Relaxed crystal structures

LaCu3Sb2 (P4/nmm), relaxed in r2SCAN+rVV10:
{"group": "P4/nmm", "origin": 2, "cell": {"a": 4.3, "c": 13.461}, "sites": [["La", "2c", 0.25, 0.25, 0.1854], ["Cu", "2c", 0.25, 0.25, 0.4951], ["Cu", "4f", 0.75, 0.25, 0.4047], ["Sb", "2c", 0.25, 0.25, 0.7013], ["Sb", "2c", 0.25, 0.25, 0.9143]]}

LaCu3Sb2 (P4/nmm), relaxed in r2SCAN+rVV10:
{"group": "P4/nmm", "origin": 2, "cell": {"a": 4.282, "c": 13.274}, "sites": [["La", "2c", 0.25, 0.25, 0.1988], ["Cu", "2c", 0.25, 0.25, 0.501], ["Cu", "4f", 0.75, 0.25, 0.4023], ["Sb", "2c", 0.25, 0.25, 0.7153], ["Sb", "2a", 0.75, 0.25, 0]]}

LaCu3Sb2 (P-3m1), relaxed in r2SCAN+rVV10:
{"group": "P-3m1", "cell": {"a": 4.343, "c": 7.344}, "sites": [["La", "1a", 0, 0, 0], ["Cu", "1b", 0, 0, 0.5], ["Cu", "2d", "1/3", "2/3", 0.6359], ["Sb", "2d", "1/3", "2/3", 0.2689]]}

LaCu3Sb2 (Cmcm), relaxed in r2SCAN+rVV10:
{"group": "Cmcm", "cell": {"a": 4.487, "b": 23.329, "c": 4.56}, "sites": [["La", "4c", 0, 0.3666, 0.25], ["Cu", "4c", 0, 0.1932, 0.25], ["Cu", "4c", 0, 0.5222, 0.25], ["Cu", "4c", 0, 0.9709, 0.25], ["Sb", "4c", 0, 0.0857, 0.25], ["Sb", "4c", 0, 0.7506, 0.25]]}

LaCu2Sb2 (P4/nmm), no spin, relaxed in r2SCAN+rVV10:
{"group": "P4/nmm", "origin": 2, "cell": {"a": 4.645, "c": 10.036}, "sites": [["La", "2c", 0.25, 0.25, 0.2592], ["Cu", "2c", 0.25, 0.25, 0.8766], ["Cu", "2b", 0.75, 0.25, 0.5], ["Sb", "2c", 0.25, 0.25, 0.6271], ["Sb", "2a", 0.75, 0.25, 0]]}

LaCu3Sb2 (P21/m), relaxed in r2SCAN+rVV10:
{"group": "P2_1/m", "cell": {"a": 4.352, "b": 4.282, "c": 78.24, "beta": 90.31}, "sites": [["La", "2e", 0.2603, 0.25, 0.1009], ["La", "2e", 0.2744, 0.25, 0.2357], ["La", "2e", 0.2872, 0.25, 0.3699], ["La", "2e", 0.2461, 0.25, 0.9661], ["La", "2e", 0.2321, 0.25, 0.8312], ["La", "2e", 0.2203, 0.25, 0.6965], ["Sb", "2e", 0.2526, 0.25, 0.0195], ["Sb", "2e", 0.2666, 0.25, 0.1544], ["Sb", "2e", 0.2783, 0.25, 0.2893], ["Sb", "2e", 0.2385, 0.25, 0.8847], ["Sb", "2e", 0.224, 0.25, 0.7498], ["Sb", "2e", 0.1982, 0.25, 0.6146], ["Sb", "2e", 0.7571, 0.25, 0.0675], ["Sb", "2e", 0.7712, 0.25, 0.2024], ["Sb", "2e", 0.7827, 0.25, 0.3372], ["Sb", "2e", 0.7429, 0.25, 0.9327], ["Sb", "2e", 0.729, 0.25, 0.7978], ["Sb", "2e", 0.7168, 0.25, 0.6631], ["Cu", "2e", 0.751, 0.25, 0.0001], ["Cu", "2e", 0.765, 0.25, 0.135], ["Cu", "2e", 0.7761, 0.25, 0.2698], ["Cu", "2e", 0.7368, 0.25, 0.8653], ["Cu", "2e", 0.7218, 0.25, 0.7304], ["Cu", "2e", 0.6754, 0.25, 0.4046], ["Cu", "2e", 0.1734, 0.25, 0.4204], ["Cu", "2e", 0.6666, 0.25, 0.4365], ["Cu", "2e", 0.1626, 0.25, 0.4524], ["Cu", "2e", 0.6621, 0.25, 0.4683], ["Cu", "2e", 0.1632, 0.25, 0.4841], ["Cu", "2e", 0.6646, 0.25, 0.5], ["Cu", "2e", 0.1663, 0.25, 0.5159], ["Cu", "2e", 0.6681, 0.25, 0.5318], ["Cu", "2e", 0.1708, 0.25, 0.5477], ["Cu", "2e", 0.6725, 0.25, 0.5635], ["Cu", "2e", 0.1753, 0.25, 0.5795], ["Cu", "2e", 0.6874, 0.25, 0.5955]]}

LaCu3Sb2 (P6/mmm), relaxed in r2SCAN+rVV10:
{"group": "P6/mmm", "cell": {"a": 5.849, "c": 4.084}, "sites": [["La", "1a", 0, 0, 0], ["Cu", "3g", 0.5, 0, 0.5], ["Sb", "2c", "1/3", "2/3", 0]]}

LaCu3Sb2 (P21/m), relaxed in r2SCAN+rVV10:
{"group": "P2_1/m", "cell": {"a": 4.326, "b": 4.269, "c": 13.194, "beta": 91.19}, "sites": [["La", "2e", 0.2636, 0.25, 0.1972], ["Cu", "2e", 0.6921, 0.25, 0.4033], ["Cu", "2e", 0.1972, 0.25, 0.5018], ["Cu", "2e", 0.7072, 0.25, 0.5971], ["Sb", "2e", 0.2226, 0.25, 0.7141], ["Sb", "2e", 0.7491, 0.25, 0.0004]]}

LaCu3Sb2 (P21/m), relaxed in r2SCAN+rVV10:
{"group": "P2_1/m", "cell": {"a": 4.374, "b": 12.943, "c": 26.067, "beta": 87.21}, "sites": [["La", "2e", 0.1633, 0.25, 0.3037], ["La", "4f", 0.1698, 0.5839, 0.3006], ["La", "2e", 0.2777, 0.25, 0.8998], ["La", "4f", 0.2786, 0.5838, 0.899], ["Sb", "2e", 0.2345, 0.25, 0.0582], ["Sb", "4f", 0.235, 0.583, 0.0584], ["Sb", "2e", 0.3248, 0.25, 0.6617], ["Sb", "4f", 0.3535, 0.5803, 0.6595], ["Sb", "2e", 0.6932, 0.25, 0.2026], ["Sb", "4f", 0.6957, 0.5832, 0.2008], ["Sb", "2e", 0.8065, 0.25, 0.7997], ["Sb", "4f", 0.8084, 0.584, 0.7984], ["Cu", "2e", 0.7518, 0.25, 0.0002], ["Cu", "4f", 0.7526, 0.583, 0.0003], ["Cu", "2e", 0.2532, 0.25, 0.5024], ["Cu", "4f", 0.251, 0.4511, 0.5014], ["Cu", "4f", 0.2403, 0.6465, 0.4974], ["Cu", "2e", 0.604, 0.25, 0.5767], ["Cu", "4f", 0.5691, 0.4505, 0.5813], ["Cu", "4f", 0.573, 0.653, 0.5742], ["Cu", "2e", 0.9256, 0.25, 0.4254], ["Cu", "4f", 0.9471, 0.4491, 0.4213], ["Cu", "4f", 0.9171, 0.649, 0.4188]]}

LaCu3Sb2 (C2/m), no spin, relaxed in r2SCAN+rVV10:
{"group": "C2/m", "cell": {"a": 7.698, "b": 4.337, "c": 14.448, "beta": 89.95}, "sites": [["La", "4i", 0.0431, 0, 0.2497], ["Cu", "2a", 0, 0, 0], ["Cu", "2c", 0, 0, 0.5], ["Cu", "4i", 0.7016, 0, 0.4321], ["Cu", "4i", 0.3854, 0, 0.0699], ["Sb", "4i", 0.3753, 0, 0.3854], ["Sb", "4i", 0.7138, 0, 0.1137]]}

YCu3Sb2 (P-3m1), no spin, relaxed in r2SCAN+rVV10:
{"group": "P-3m1", "cell": {"a": 4.282, "c": 7.1}, "sites": [["Y", "1a", 0, 0, 0], ["Cu", "1b", 0, 0, 0.5], ["Cu", "2d", "1/3", "2/3", 0.6315], ["Sb", "2d", "1/3", "2/3", 0.2539]]}

LaCu3Sb2 (C2/m), relaxed in r2SCAN+rVV10:
{"group": "C2/m", "cell": {"a": 78.517, "b": 4.274, "c": 4.351, "beta": 92.49}, "sites": [["La", "4i", 0.0334, 0, 0.5266], ["La", "4i", 0.1676, 0, 0.6288], ["La", "4i", 0.3989, 0, 0.9227], ["Cu", "4i", 0.0675, 0, 0.0498], ["Cu", "4i", 0.2022, 0, 0.2743], ["Cu", "4i", 0.218, 0, 0.7901], ["Cu", "4i", 0.234, 0, 0.3124], ["Cu", "4i", 0.25, 0, 0.8314], ["Cu", "4i", 0.2658, 0, 0.3468], ["Cu", "4i", 0.2819, 0, 0.8613], ["Cu", "4i", 0.2978, 0, 0.3653], ["Cu", "4i", 0.4327, 0, 0.4459], ["Sb", "2a", 0, 0, 0], ["Sb", "2d", 0, 0.5, 0.5], ["Sb", "4i", 0.087, 0, 0.5657], ["Sb", "4i", 0.1348, 0, 0.1041], ["Sb", "4i", 0.317, 0, 0.8727], ["Sb", "4i", 0.3654, 0, 0.396], ["Sb", "4i", 0.4521, 0, 0.9617]]}
